Relaxed point defects in BaLaCuTe3 (Cmcm)

Each is one defect in a periodic cell, named by the atoms that it adds and removes. Nearby atoms may have rearranged, and its site needn't be the most stable one. Unless it was free, the lattice is the bulk crystal's, which may come from another functional.

One Te vacancy (Ba8Cu8La8Te23, charge +2), loosely relaxed in r2SCAN+rVV10:
47
Lattice="-6.785 -7.3956 0 4.5233 0 11.8695 -11.3084 7.3956 0" pbc="T T T"
La -13.622 -0.065 0.026
La -8.994 -0.043 0.055
Te -15.82 2.054 0.745
Te -9.06 -5.306 0.776
Te -11.308 2.02 0.793
Te -6.772 2.087 0.821
Ba -6.73 -3.661 2.72
Ba -2.288 -3.635 2.831
Ba -11.314 -3.637 2.923
Cu -15.854 0.538 2.927
Cu -11.29 0.481 2.934
Cu -2.251 0.558 2.944
Ba -9.062 3.753 2.892
Te -13.585 -1.021 2.979
Te -9.003 -1.037 3.028
Te -4.517 -0.977 3.002
Te -0.021 -1.002 2.961
Cu -6.772 0.529 2.98
Te -11.388 2.153 5.015
Te -2.13 2.232 5.042
Te -4.535 -5.257 5.053
Te -6.783 2.077 5.114
La -13.604 -0.027 5.934
La 0.039 -0.022 5.924
La -9.225 0.185 5.872
La -4.318 0.219 5.853
Te -11.209 -2.112 6.785
Te -2.354 -2.08 6.79
Te -9.059 5.259 6.754
Cu -11.296 -0.59 8.937
Cu -2.262 -0.55 8.934
Cu 2.242 -0.546 8.875
Te -13.54 0.936 8.893
Te -4.555 0.933 8.892
Te -9.059 0.974 8.891
Te -0.015 1.003 8.888
Ba -11.322 3.635 8.891
Ba -6.787 3.655 8.864
Ba -4.439 -3.859 9.021
Ba -2.332 3.557 9.08
Cu -6.818 -0.071 9.554
Te -6.769 -2.153 11.009
Te -9.066 5.26 11.006
Te -2.23 -2.135 11.061
Te -4.569 5.234 11.069
La 0.007 -0.029 11.859
La -6.804 7.347 11.859

One Ba vacancy (Ba7Cu8La8Te24, charge -2), relaxed in r2SCAN+rVV10:
47
Lattice="-6.785 -7.3956 0 4.5233 0 11.8695 -11.3084 7.3956 0" pbc="T T T"
La -6.794 -7.328 0.049
La -13.584 0.017 0.004
La -9.034 0.001 0.018
La -4.519 -0.009 0.042
Te -9.043 -5.311 0.833
Te -6.774 2.144 0.83
Te -15.832 2.08 0.862
Te -11.313 2.112 0.858
Cu -2.392 0.453 2.942
Cu -6.773 0.558 2.948
Ba -11.179 -3.656 2.956
Ba -2.38 -3.636 2.977
Te -4.628 -1.073 2.967
Te -0.036 -1.056 2.966
Te -13.53 -1.048 2.964
Te -8.967 -1.032 2.96
Cu -15.841 0.481 2.976
Cu -11.183 0.481 2.968
Ba -9.05 3.755 2.963
Te -4.522 -5.316 5.085
Te -11.314 2.103 5.076
Te -6.782 2.135 5.077
Te -2.257 2.083 5.06
La -13.587 0.008 5.922
La -9.028 -0.006 5.897
La -4.513 -0.004 5.894
La -0.016 0.066 5.896
Te -11.296 -2.098 6.788
Te -6.793 -2.075 6.84
Te -2.253 -2.117 6.751
Te -9.066 5.294 6.78
Ba -4.522 -3.754 8.886
Cu -11.297 -0.502 8.897
Cu -6.795 -0.502 8.937
Cu -2.279 -0.527 8.868
Cu 2.257 -0.513 8.897
Te -13.564 1.009 8.903
Te -9.051 1.035 8.892
Te -4.532 1.026 8.902
Te -0.004 1.01 8.903
Ba -2.256 3.64 8.901
Ba -11.322 3.668 8.926
Ba -6.787 3.661 8.903
Te -6.782 -2.104 11.045
Te -2.283 -2.085 10.974
Te 2.273 -2.1 11.019
Te -4.538 5.304 11.018

One Ba vacancy (Ba7Cu8La8Te24, charge -1, atomic moments summing to 0.8 μB), loosely relaxed in r2SCAN+rVV10:
47
Lattice="-6.785 -7.3956 0 4.5233 0 11.8695 -11.3084 7.3956 0" pbc="T T T"
La -6.782 -7.345 0.03
La -13.587 0.013 0.006
La -9.031 0.009 0.014
La -4.536 -0.009 0.013
Te -9.041 -5.308 0.829
Te -6.77 2.146 0.83
Te -15.84 2.078 0.863
Te -11.317 2.111 0.859
Cu -6.773 0.556 2.947
Ba -2.381 -3.653 2.976
Ba -11.187 -3.648 2.963
Te -13.533 -1.036 2.965
Te -8.964 -1.022 2.968
Te -4.604 -1.031 2.974
Te -0.039 -1.049 2.961
Cu -15.84 0.491 2.974
Cu -11.191 0.485 2.965
Cu -2.376 0.507 2.951
Ba -9.044 3.753 2.965
Te -4.529 -5.318 5.087
Te -11.317 2.103 5.074
Te -6.776 2.135 5.08
Te -2.255 2.088 5.076
La -13.587 0.006 5.926
La -9.03 0.006 5.914
La -4.525 0.004 5.927
La -0.004 0.049 5.897
Te -2.259 -2.111 6.744
Te -11.294 -2.092 6.779
Te -6.796 -2.077 6.825
Te -9.062 5.287 6.774
Ba -4.523 -3.758 8.871
Cu -11.293 -0.508 8.899
Cu -6.786 -0.518 8.931
Cu -2.285 -0.54 8.876
Cu 2.25 -0.528 8.899
Te -13.569 0.992 8.899
Te -9.044 1.026 8.902
Te -4.53 1.023 8.904
Te -0.012 0.989 8.893
Ba -2.26 3.645 8.902
Ba -11.322 3.659 8.914
Ba -6.782 3.663 8.897
Te -6.776 -2.101 11.048
Te -2.289 -2.096 10.981
Te 2.264 -2.104 11.027
Te -4.532 5.301 11.02

One La vacancy (Ba8Cu8La7Te24, charge -3), loosely relaxed in r2SCAN+rVV10:
47
Lattice="-6.785 -7.3956 0 4.5233 0 11.8695 -11.3084 7.3956 0" pbc="T T T"
La -13.678 -0.007 0.037
Te -9.114 -5.269 0.82
Te -11.287 2.081 0.843
Te -6.798 2.089 0.826
Te -15.738 2.113 0.86
Te -0.011 -0.874 2.728
Ba -6.775 -3.811 2.794
Ba -11.308 -3.66 2.928
Ba -2.232 -3.572 2.919
Cu -6.806 0.513 2.936
Cu -2.321 0.521 2.927
Ba -9.077 3.885 2.899
Te -9.018 -1.055 2.969
Te -13.532 -0.984 3.04
Te -4.581 -1.034 2.959
Cu -15.806 0.542 2.979
Cu -11.251 0.5 2.965
Te -6.801 2.097 5.049
Te -4.522 -5.264 5.115
Te -11.274 2.112 5.073
Te -2.276 2.09 5.08
La 0.01 -0.071 5.764
La -9.043 0 5.943
La -4.526 0 5.92
La -13.584 0.07 6.095
Te -9.054 5.262 6.744
Te -11.297 -2.094 6.771
Te -6.769 -2.099 6.801
Te -2.295 -2.117 6.781
Te -0.039 0.979 8.813
Cu -11.247 -0.527 8.923
Cu -6.77 -0.512 8.912
Cu -2.325 -0.503 8.883
Cu 2.235 -0.539 8.877
Te -8.992 1.035 8.906
Te -4.556 1.056 8.89
Ba -11.343 3.569 8.943
Ba -2.262 3.655 8.93
Ba -4.494 -3.886 8.962
Te -13.556 0.871 9.13
Ba -6.795 3.811 9.064
Te -6.776 -2.078 11.033
Te -2.29 -2.083 11.01
Te 2.175 -2.119 10.993
Te -4.456 5.277 11.043
La 0.103 0.005 11.823
La -4.52 0.003 11.864

One La vacancy (Ba8Cu8La7Te24, charge -2, atomic moments summing to 0.7 μB), loosely relaxed in r2SCAN+rVV10:
47
Lattice="-6.785 -7.3956 0 4.5233 0 11.8695 -11.3084 7.3956 0" pbc="T T T"
La -13.641 -0.032 0.006
Te -9.107 -5.28 0.812
Te -6.801 2.102 0.827
Te -15.73 2.175 0.823
Te -11.292 2.084 0.852
Te 0.02 -0.809 2.69
Ba -6.794 -3.779 2.819
Ba -11.301 -3.652 2.935
Cu -6.799 0.516 2.934
Cu -2.305 0.521 2.918
Cu -15.796 0.577 2.931
Ba -9.08 3.861 2.904
Ba -2.199 -3.539 2.95
Te -13.55 -0.964 3.043
Te -9.025 -1.039 2.967
Te -4.567 -1.028 2.953
Cu -11.269 0.513 2.981
Te -6.799 2.105 5.048
Te -4.508 -5.276 5.103
Te -11.286 2.116 5.092
Te -2.269 2.09 5.08
La -0.007 -0.06 5.773
La -9.041 -0.003 5.939
La -4.53 0.004 5.92
La -13.562 0.057 6.088
Te -9.06 5.268 6.75
Te -11.303 -2.092 6.776
Te -6.771 -2.106 6.805
Te -2.288 -2.122 6.762
Te -0.025 0.967 8.822
Cu 2.215 -0.578 8.913
Cu -11.268 -0.524 8.935
Cu -6.775 -0.515 8.916
Cu -2.302 -0.518 8.869
Te -9.007 1.026 8.904
Te -4.544 1.036 8.895
Ba -11.372 3.539 8.91
Ba -2.271 3.652 8.927
Ba -4.489 -3.863 8.959
Ba -6.776 3.779 9.042
Te -13.596 0.805 9.165
Te 2.159 -2.168 11.032
Te -6.766 -2.099 11.027
Te -2.278 -2.081 11.004
Te -4.465 5.28 11.044
La -4.522 0 11.868
La 0.068 0.032 11.855

One Cu vacancy (Ba8Cu7La8Te24, charge -1), loosely relaxed in r2SCAN+rVV10:
47
Lattice="-6.785 -7.3956 0 4.5233 0 11.8695 -11.3084 7.3956 0" pbc="T T T"
La -13.593 -0.006 0
La -9.017 0.013 0.041
La -4.525 0.016 0.023
Te -6.776 2.152 0.677
Te -9.016 -5.289 0.847
Te -4.526 -5.28 0.844
Te -11.324 2.092 0.834
Ba -2.235 -3.66 2.961
Ba -6.788 -3.569 2.969
Te -9.192 -1.085 2.968
Te -13.604 -1.037 2.969
Te -4.413 -1.027 2.961
Te 0.058 -1.049 2.96
Cu -15.824 0.512 2.956
Cu -11.35 0.489 2.957
Cu -2.187 0.481 2.962
Ba -8.998 3.641 2.96
Ba -4.597 3.642 2.962
Te -4.516 -5.29 5.076
Te -11.318 2.094 5.084
Te -2.249 2.102 5.072
Te -6.781 2.142 5.249
La -13.559 -0.005 5.938
La -9.027 -0.001 5.902
La -4.533 0.015 5.911
La -0.009 0.02 5.916
Te -11.285 -2.071 6.809
Te -6.784 -2.117 6.771
Te -2.258 -2.087 6.792
Te -9.066 5.314 6.768
Ba -6.774 3.615 8.822
Ba -4.514 -3.727 8.914
Cu -11.329 -0.488 8.922
Cu -6.8 -0.519 8.882
Cu -2.239 -0.517 8.925
Cu 2.277 -0.5 8.884
Te -13.576 1.044 8.9
Te -9.061 1.01 8.904
Te -4.517 0.977 8.909
Te 0.022 1.015 8.895
Ba -11.312 3.656 8.908
Ba -2.273 3.624 8.973
Te -6.775 -2.074 11.019
Te -2.254 -2.109 11.048
Te 2.269 -2.096 10.997
Te -4.561 5.303 11.019
La -2.263 -7.392 11.866

One interstitial Te atom (Ba8Cu8La8Te25, charge -2), loosely relaxed in r2SCAN+rVV10:
49
Lattice="-6.785 -7.3956 0 4.5233 0 11.8695 -11.3084 7.3956 0" pbc="T T T"
La -11.3 7.238 0.028
La -4.552 -0.049 0.068
La -9.128 0.137 0.07
Te -15.79 1.973 0.699
Te -8.99 -5.384 0.814
Te -6.654 2.118 0.906
Te -9.92 1.67 2.638
Ba -13.245 3.457 2.65
Te -8.534 -1.46 2.795
Ba -6.58 -3.992 2.882
Ba -11.196 -3.573 2.862
Te -13.503 -0.769 2.872
Cu -6.498 0.354 2.904
Te -4.299 -1.234 2.973
Cu -15.858 0.504 2.965
Cu -2.243 0.476 2.955
Te 0.015 -0.99 3.056
Cu -11.826 0.729 3.829
Ba -8.822 4.288 3.914
Te -6.563 2.032 5.035
Te -2.262 2.111 5.049
Te -4.452 -5.26 5.099
La -9.078 0.09 5.463
Te -11.486 2.338 5.74
La -4.45 -0.101 5.917
La -0.026 0.129 6.03
La -13.629 0.069 6.107
Te -11.35 -2.079 6.553
Te -6.794 -2.069 6.666
Te -2.147 -2.062 6.837
Te -9.148 5.442 7.051
Te -9.088 0.835 8.565
Ba -6.817 3.484 8.634
Ba -9.065 -3.669 8.7
Ba -4.52 -3.652 8.838
Cu -11.387 -0.577 8.764
Cu -6.718 -0.572 8.847
Cu -2.183 -0.461 8.902
Te -4.457 0.987 8.859
Te -13.623 1.045 9.035
Te -0.018 1.14 8.992
Cu 2.205 -0.319 9.106
Ba -11.321 3.561 9.092
Te -4.61 5.177 10.814
Te -6.749 -2.16 10.978
Te -2.306 -2.058 10.996
Te 2.253 -2.112 11.007
La -9.088 -0.129 11.532
Te -7.131 2.171 11.704

One interstitial Ba atom (Ba9Cu8La8Te24, charge +2), relaxed in r2SCAN+rVV10:
49
Lattice="-6.785 -7.3956 0 4.5233 0 11.8695 -11.3084 7.3956 0" pbc="T T T"
La -4.492 -0.012 0.022
Te -11.431 2.012 0.63
Te -4.491 -5.214 0.798
Te -6.772 2.004 0.827
Te -9.097 -5.21 0.873
Ba -9.154 4.181 1.276
Te -13.63 -0.983 2.847
Cu -11.286 0.459 2.768
Ba -6.786 -3.579 2.927
Ba -2.24 -3.575 2.861
Te -9.079 -1.044 2.86
Cu -15.827 0.557 2.923
Ba -11.366 -3.64 2.962
Te -4.501 -0.986 2.968
Te 0.06 -0.969 2.978
Cu -6.83 0.479 2.974
Cu -2.256 0.558 2.955
Ba -8.879 4.199 4.61
Te -11.303 2.045 4.864
Te -4.523 -5.185 5.007
Te -2.291 2.16 5.058
Te -6.641 1.941 5.174
La -9.034 -0.101 5.81
La -4.394 -0.119 5.95
La -13.585 0.203 5.882
La -0.031 0.205 5.985
Te -11.44 -2.058 6.536
Te -6.767 -2.115 6.687
Te -2.087 -2.103 6.799
Te -9.05 5.722 7.28
Cu -11.349 -0.193 8.38
Ba -9.086 -3.721 8.675
Te -9.051 1.093 8.697
Cu -6.813 -0.515 8.805
Ba -6.778 3.589 8.777
Ba -4.531 -3.636 8.867
Cu -2.212 -0.508 8.924
Te -4.502 0.989 8.865
Te -13.56 1.243 8.856
Te -0.032 1.148 8.987
Ba 0.048 -3.656 9.094
Cu 2.287 -0.134 9.326
Te -11.408 -1.755 10.422
Te -6.911 -2.098 10.929
Te -2.259 -2.088 11.058
Te -8.916 5.357 11.138
La -9.112 0.053 11.658
La -4.571 -0.094 11.775
La -2.317 -7.155 11.855

One interstitial La atom (Ba8Cu8La9Te24, charge +3), loosely relaxed in r2SCAN+rVV10:
49
Lattice="-6.785 -7.3956 0 4.5233 0 11.8695 -11.3084 7.3956 0" pbc="T T T"
Te -4.489 -5.168 0.792
Te -9.126 -5.142 0.855
Te -11.23 2.229 0.885
Te -6.877 2.174 0.973
La -9.015 4.447 1.105
Te -13.647 -1.05 2.758
Cu -15.804 0.503 2.829
Te -11.133 6.283 2.821
Te -9.065 -1.004 2.873
Te -4.571 -0.952 2.924
Cu -11.209 0.532 2.929
Cu -2.533 0.682 2.923
Ba -6.797 -3.584 2.958
Ba -2.27 -3.559 3.006
Ba -11.343 -3.614 3.085
Cu -6.867 0.531 3.076
Ba -8.953 3.877 4.371
Te -4.558 -5.305 4.966
Te -11.429 1.952 5.096
Te -2.25 2.108 5.074
Te -6.603 1.929 5.297
La -9.008 -0.154 5.847
La -13.681 0.006 5.846
La -4.376 -0.159 5.949
La -0.025 0.052 5.894
Te -11.398 -2.114 6.575
Te -6.737 -2.142 6.735
Te -2.127 -2.182 6.804
Te -9.106 5.476 7.104
Cu -11.333 -0.147 8.305
Ba -9.028 -3.743 8.716
Te -9.02 1.114 8.7
Cu -6.783 -0.501 8.844
Te -13.602 1.169 8.767
Ba -6.767 3.643 8.811
Ba -4.547 -3.654 8.94
Cu -2.233 -0.509 8.89
Te -4.494 1.015 8.854
Te -0.007 1.069 8.876
Ba 0.015 -3.685 9.113
Cu 2.285 -0.297 9.14
Te -11.313 -1.632 10.418
Te -6.908 -2.015 10.995
Te -2.264 -2.027 11.074
Te 2.348 -1.986 11.134
La -8.964 0.284 11.693
La -2.352 -7.087 11.791
La -4.555 -0.018 11.783
La 0 0.082 11.844

One interstitial La atom (Ba8Cu8La9Te24, charge +2, atomic moments summing to 0.5 μB), loosely relaxed in r2SCAN+rVV10:
49
Lattice="-6.785 -7.3956 0 4.5233 0 11.8695 -11.3084 7.3956 0" pbc="T T T"
Te -4.491 -5.17 0.793
Te -11.271 2.179 0.808
Te -9.109 -5.164 0.861
Te -6.86 2.162 0.948
La -9.055 4.405 1.165
Te -13.674 -1.082 2.8
Cu -15.804 0.526 2.841
Te -9.067 -0.994 2.878
Te -4.556 -0.966 2.921
Cu -11.255 0.513 2.893
Cu -2.478 0.637 2.926
Te -11.149 6.315 2.852
Ba -6.799 -3.578 2.953
Ba -2.243 -3.573 2.96
Ba -11.335 -3.605 3.065
Cu -6.854 0.525 3.051
Ba -8.933 3.948 4.387
Te -4.552 -5.28 4.971
Te -11.419 1.981 5.049
Te -2.25 2.109 5.065
Te -6.588 1.939 5.268
La -13.651 0.028 5.836
La -4.378 -0.157 5.937
La -9.021 -0.098 5.852
La -0.018 0.073 5.904
Te -11.383 -2.107 6.566
Te -6.75 -2.128 6.726
Te -2.116 -2.171 6.805
Te -9.099 5.513 7.127
Cu -11.332 -0.147 8.319
Ba -9.041 -3.718 8.723
Te -9.029 1.1 8.738
Cu -6.786 -0.503 8.844
Te -4.487 1.007 8.844
Te -13.598 1.177 8.78
Ba -6.767 3.624 8.82
Ba -4.542 -3.644 8.922
Cu -2.225 -0.503 8.89
Te -0.019 1.097 8.887
Ba 0.023 -3.687 9.111
Cu 2.27 -0.263 9.16
Te -11.339 -1.678 10.428
Te -6.882 -2.044 10.984
Te -2.268 -2.029 11.066
Te 2.341 -1.986 11.131
La -9.008 0.181 11.745
La -2.332 -7.114 11.799
La -4.566 -0.004 11.784
La -0.003 0.082 11.85

One interstitial Cu atom (Ba8Cu9La8Te24, charge +1), relaxed in r2SCAN+rVV10:
49
Lattice="-6.785 -7.3956 0 4.5233 0 11.8695 -11.3084 7.3956 0" pbc="T T T"
La -13.544 -0.024 0.025
La -4.521 -0.039 0.035
La -0.025 0.014 0.043
La -9.049 -0.28 0.091
Te -15.797 2.07 0.841
Te -11.23 2.07 0.83
Te -6.864 2.055 0.834
Te -9.065 -5.296 0.86
Ba -2.269 -3.598 2.943
Ba -11.336 -3.658 2.963
Ba -6.749 -3.643 2.953
Te -13.539 -0.983 2.983
Te 0.007 -0.977 3.009
Cu -15.805 0.542 3.002
Cu -11.241 0.521 2.999
Cu -6.865 0.524 3.02
Cu -2.244 0.544 3.005
Ba -9.041 3.805 3.034
Te -9.052 -1.06 3.079
Te -4.542 -0.934 3.05
Te -4.513 -5.232 5.104
Te -11.316 2.151 5.087
Te -6.795 2.153 5.117
Te -2.247 2.171 5.115
La -13.579 0.051 5.947
La -9.046 0.063 5.999
La -4.518 0.104 6.029
La 0.002 0.063 5.971
Te -11.313 -2.08 6.739
Te -6.737 -2.011 6.813
Te -2.282 -2.027 6.823
Te -9.075 5.345 6.764
Ba -9.012 -3.716 8.761
Cu -11.303 -0.526 8.845
Ba -6.835 3.7 8.799
Ba -4.51 -3.78 8.873
Cu 2.253 -0.517 8.931
Te -13.553 0.99 8.937
Ba -11.302 3.651 8.866
Cu -6.775 -0.478 8.969
Cu -2.275 -0.479 8.973
Te -9.055 1.019 8.967
Te -0.003 1.02 8.959
Te -4.526 1.095 9.098
Te -6.84 -2.178 11.015
Te -2.215 -2.175 11.028
Te -9.042 5.273 11.046
Te -4.532 5.279 11.02
Cu -4.516 2.708 11.342

Te in place of one Ba atom (Ba7Cu8La8Te25, charge +2), loosely relaxed in r2SCAN+rVV10:
48
Lattice="-6.785 -7.3956 0 4.5233 0 11.8695 -11.3084 7.3956 0" pbc="T T T"
La -4.529 -0.047 0.022
Te -4.597 -5.213 0.792
Te -11.315 2.108 0.835
Te -6.693 2.158 0.84
Te -8.911 -5.304 1.012
Te -6.628 -4.712 2.967
Ba -2.33 -3.655 2.951
Ba -11.257 -3.506 2.959
Te -4.712 -1.111 2.955
Te -0.078 -1.138 2.973
Te -13.703 -0.856 2.993
Te -9.001 -0.932 2.962
Cu -2.503 0.311 2.97
Cu -11.277 0.531 2.981
Cu -16.093 0.587 2.951
Cu -6.781 0.588 2.963
Ba -9.032 3.711 2.952
Te -2.135 2.138 4.946
Te -4.582 -5.191 5.122
Te -11.323 2.141 5.102
Te -6.72 2.18 5.082
La -4.552 -0.013 5.882
La -9.014 0.062 5.917
La 0.001 -0.061 5.954
La -13.516 0.005 5.989
Te -2.283 -2.102 6.725
Te -11.254 -2.071 6.777
Te -6.785 -2.035 6.811
Te -9.011 5.31 6.778
Ba -11.332 3.668 8.813
Ba -8.993 -3.728 8.9
Ba -4.527 -3.672 8.913
Cu -11.314 -0.484 8.92
Cu -6.775 -0.484 8.932
Cu -2.237 -0.499 8.861
Cu 2.291 -0.515 8.915
Te -13.579 1.043 8.933
Te -9.049 1.042 8.915
Te -4.471 1.033 8.855
Te 0.045 1.007 8.919
Ba -6.742 3.62 8.865
Te -2.248 -2.068 10.973
Te -9.059 5.236 11.009
Te -4.49 5.279 11.009
Te -6.749 -2.073 11.065
La -9.018 -0.011 11.845
La -6.781 7.275 11.84
La -4.471 0.06 11.853

Te in place of one Ba atom (Ba7Cu8La8Te25, charge -2), loosely relaxed in r2SCAN+rVV10:
48
Lattice="-6.785 -7.3956 0 4.5233 0 11.8695 -11.3084 7.3956 0" pbc="T T T"
La -0.024 -0.029 0.019
La -4.677 -0.235 0.168
Te -8.963 -5.262 0.705
Te -15.841 2.013 0.823
Te -11.39 2.103 0.802
Te -6.859 1.993 0.853
Te -5.841 -1.874 2.948
Te -9.376 -1.09 2.906
Cu -7.202 0.377 2.921
Cu -11.457 0.504 2.919
Ba -4.428 3.488 2.946
Ba -9.093 3.681 2.937
Ba -2.423 -3.679 2.977
Te -13.557 -1.151 2.954
Te 0.167 -0.98 3.015
Te -3.422 -0.451 2.966
Cu -15.691 0.472 2.984
Cu -1.285 1.242 2.99
Te -6.865 1.982 5.011
Te -4.536 -5.368 5.143
Te -11.377 2.058 5.064
Te -2.199 2.15 5.256
La -4.66 -0.218 5.776
La -13.633 -0.075 5.907
La -9.149 -0.115 5.869
La -0.029 0.007 6.014
Te -2.295 -2.168 6.734
Te -11.389 -2.204 6.807
Te -9.093 5.216 6.826
Te -6.917 -2.15 6.883
Ba -4.591 -3.844 8.835
Cu -2.351 -0.569 8.842
Te -4.62 0.934 8.779
Ba -0.073 -3.792 8.934
Cu -11.37 -0.603 8.911
Cu -6.89 -0.561 8.95
Cu 2.236 -0.588 8.944
Te -13.602 0.928 8.89
Te -9.137 0.957 8.861
Ba -2.319 3.51 8.898
Ba -6.849 3.566 8.945
Te -0.041 0.895 9.034
Te -2.402 -2.155 10.902
Te -6.861 -2.201 11.019
Te -4.561 5.206 11.034
Te -9.089 5.214 11.059
La -4.634 -0.065 11.8
La -9.096 -0.059 11.863

Te in place of one Ba atom (Ba7Cu8La8Te25, charge +1, atomic moments summing to 0.7 μB), loosely relaxed in r2SCAN+rVV10:
48
Lattice="-6.785 -7.3956 0 4.5233 0 11.8695 -11.3084 7.3956 0" pbc="T T T"
La -4.535 -0.039 0.023
La -9.006 0.064 0.007
Te -4.592 -5.229 0.8
Te -11.331 2.126 0.834
Te -6.701 2.164 0.824
Te -8.934 -5.272 0.958
Cu -16.048 0.549 2.949
Cu -6.772 0.579 2.945
Te -6.685 -4.778 2.968
Ba -2.333 -3.644 2.951
Ba -11.251 -3.502 2.954
Te -0.051 -1.17 2.978
Te -4.664 -1.096 2.954
Te -8.99 -0.959 2.96
Te -13.661 -0.902 2.973
Cu -2.473 0.368 2.972
Cu -11.256 0.525 2.969
Ba -9.028 3.702 2.952
Te -2.159 2.152 4.987
Te -4.569 -5.217 5.105
Te -11.336 2.133 5.096
Te -6.723 2.169 5.074
La -4.55 -0.021 5.88
La -9.017 0.053 5.901
La -0.003 -0.054 5.957
La -13.516 -0.011 5.976
Te -2.276 -2.096 6.738
Te -11.269 -2.072 6.789
Te -6.787 -2.045 6.818
Te -9.017 5.313 6.776
Ba -11.316 3.674 8.83
Ba -4.533 -3.671 8.912
Cu -11.324 -0.475 8.921
Cu -6.774 -0.489 8.933
Cu -2.231 -0.489 8.863
Cu 2.285 -0.504 8.907
Te -13.584 1.047 8.926
Te -9.052 1.04 8.916
Te -4.482 1.039 8.858
Te 0.045 1.031 8.907
Ba -6.762 3.629 8.88
Ba -2.214 3.673 8.93
Te -2.25 -2.061 10.973
Te -9.066 5.259 11.008
Te -4.502 5.301 11.019
Te -6.749 -2.07 11.073
La -9.002 -0.005 11.842
La -6.804 7.289 11.857

Te in place of one Ba atom (Ba7Cu8La8Te25, charge -1, atomic moments summing to 0.7 μB), loosely relaxed in r2SCAN+rVV10:
48
Lattice="-6.785 -7.3956 0 4.5233 0 11.8695 -11.3084 7.3956 0" pbc="T T T"
La -11.319 7.364 0.007
La -4.667 -0.234 0.094
Te -8.984 -5.265 0.712
Te -15.851 2.02 0.838
Te -11.378 2.089 0.799
Te -6.85 1.98 0.855
Te -9.346 -1.071 2.899
Te -3.48 -0.455 2.945
Cu -7.17 0.391 2.937
Cu -11.439 0.521 2.931
Ba -9.086 3.703 2.941
Ba -2.401 -3.706 2.96
Te -5.903 -1.902 3.01
Te -13.533 -1.128 2.951
Te 0.146 -0.976 3.004
Cu -15.702 0.479 2.988
Cu -1.317 1.234 2.99
Ba -4.445 3.483 2.972
Te -6.875 1.982 5.034
Te -4.536 -5.343 5.124
Te -11.368 2.07 5.073
Te -2.2 2.143 5.257
La -4.66 -0.209 5.787
La -13.637 -0.072 5.917
La -9.149 -0.109 5.903
La -0.017 0 5.999
Te -2.296 -2.169 6.746
Te -11.389 -2.194 6.801
Te -9.094 5.217 6.817
Te -6.912 -2.157 6.896
Ba -4.584 -3.86 8.828
Te -4.607 0.912 8.779
Cu -11.359 -0.6 8.916
Cu -2.33 -0.579 8.855
Cu 2.228 -0.591 8.94
Te -13.604 0.923 8.894
Te -9.132 0.96 8.879
Ba -2.335 3.519 8.892
Ba -11.377 3.588 8.921
Ba -6.837 3.571 8.932
Cu -6.887 -0.549 8.953
Te -0.045 0.902 9.014
Te -2.401 -2.179 10.913
Te -6.859 -2.194 11.013
Te -4.561 5.205 11.033
Te -9.084 5.21 11.05
La -4.62 -0.061 11.77
La -9.117 -0.06 11.857

Te in place of one La atom (Ba8Cu8La7Te25, charge +1), relaxed in r2SCAN+rVV10:
48
Lattice="-6.785 -7.3956 0 4.5233 0 11.8695 -11.3084 7.3956 0" pbc="T T T"
La -13.545 -0.003 0.01
Te -8.927 -5.388 0.755
Te -15.942 2.022 0.751
Te -6.783 2.132 0.809
Te -11.319 2.104 0.867
Te -0.001 -0.93 2.816
Te -4.542 -1.006 2.945
Cu -6.797 0.528 2.932
Ba -11.293 -3.651 2.956
Ba -6.789 -3.652 2.988
Ba -2.264 -3.627 2.986
Te -13.551 -0.983 3.003
Te -9.044 -1.01 2.966
Cu -11.287 0.534 3.003
Cu -2.34 0.548 2.989
Cu -15.755 0.567 2.998
Ba -9.054 3.77 2.97
Te -4.505 -5.279 5.124
Te -11.321 2.119 5.131
Te -6.785 2.105 5.064
Te -2.27 2.113 5.095
La -9.038 0.006 5.94
La -4.534 -0.002 5.924
La -0.005 0.007 5.88
La -13.566 -0.004 5.983
Te -2.25 -2.119 6.738
Te -9.069 5.283 6.736
Te -11.299 -2.112 6.762
Te -6.789 -2.104 6.788
Ba -4.524 -3.77 8.892
Cu 2.188 -0.566 8.864
Cu -11.238 -0.549 8.868
Cu -6.78 -0.525 8.917
Cu -2.283 -0.53 8.866
Te -9.034 1.007 8.917
Te -4.527 1.011 8.898
Te -0.017 0.985 8.857
Ba -11.301 3.626 8.872
Ba -6.787 3.654 8.874
Ba -2.274 3.655 8.905
Te -13.567 0.933 9.041
Te -6.79 -2.126 11.043
Te -2.25 -2.102 10.998
Te 2.372 -2.019 11.113
Te -4.64 5.393 11.106
La -0.017 0.006 11.849
Te -2.263 -7.394 11.863
La -4.529 0.001 11.867

Te in place of one La atom (Ba8Cu8La7Te25, charge -1), loosely relaxed in r2SCAN+rVV10:
48
Lattice="-6.785 -7.3956 0 4.5233 0 11.8695 -11.3084 7.3956 0" pbc="T T T"
Te -4.55 -5.28 0.824
Te -11.289 2.04 0.843
Te -9.116 -4.918 0.946
Te -6.688 2.096 0.853
Te -0.036 -0.931 2.783
Ba -9.075 3.8 2.83
Te -4.47 -0.966 2.946
Cu -15.866 0.55 2.934
Cu -2.281 0.644 2.906
Ba -2.265 -3.685 2.959
Ba -6.712 -3.643 2.967
Te -13.593 -0.965 2.986
Te -9.012 -0.985 2.975
Cu -11.283 0.528 3.004
Cu -6.756 0.538 2.988
Ba -11.342 -3.567 3.109
Te -4.513 -5.324 5.12
Te -11.318 2.108 5.131
Te -6.817 2.119 5.107
Te -2.237 2.104 5.123
La -0.01 -0.056 5.808
La -9.037 -0.012 5.934
La -4.535 0.02 5.915
La -13.593 -0.032 5.969
Te -2.29 -2.113 6.745
Te -11.289 -2.112 6.77
Te -6.763 -2.104 6.786
Te -9.061 5.26 6.824
Te 0.056 0.971 8.83
Ba -11.392 3.536 8.81
Cu -11.263 -0.536 8.918
Cu -6.748 -0.49 8.889
Cu -2.233 -0.513 8.865
Te -9.03 1.009 8.882
Te -4.473 1.015 8.882
Ba -6.722 3.635 8.939
Ba -4.506 -3.729 8.967
Cu 2.218 -0.657 9.031
Te -13.582 0.89 9.009
Ba -2.22 3.651 8.977
Te -6.773 -2.02 11.035
Te -2.17 -2.048 11.003
Te -4.508 5.263 11.006
Te -9.17 4.859 11.062
Te 3.454 -0.082 11.647
La 0.22 0.056 11.84
La -9.188 0.009 11.858
La -4.445 0.01 11.866
